Relaxed crystal structures

Y2O2Te (I4/mmm), relaxed in r2SCAN:
{"group": "I4/mmm", "cell": {"a": 3.924, "c": 12.464}, "sites": [["Y", "4e", 0, 0, 0.3367], ["O", "4d", 0, 0.5, 0.25], ["Te", "2a", 0, 0, 0]]}

LaYO2Te (I4mm), relaxed in r2SCAN:
{"group": "I4mm", "cell": {"a": 4.024, "c": 12.85}, "sites": [["Y", "2a", 0, 0, 0.3385], ["La", "2a", 0, 0, 0.6609], ["O", "4b", 0, 0.5, 0.2586], ["Te", "2a", 0, 0, -0.0019]]}

YGa(BO3)2 (R-3), relaxed in r2SCAN:
{"group": "R-3", "cell": {"a": 4.755, "c": 15.513}, "sites": [["Y", "3a", 0, 0, 0], ["Ga", "3b", 0, 0, 0.5], ["B", "6c", 0, 0, 0.2391], ["O", "18f", 0.2724, -0.0313, 0.2424]]}
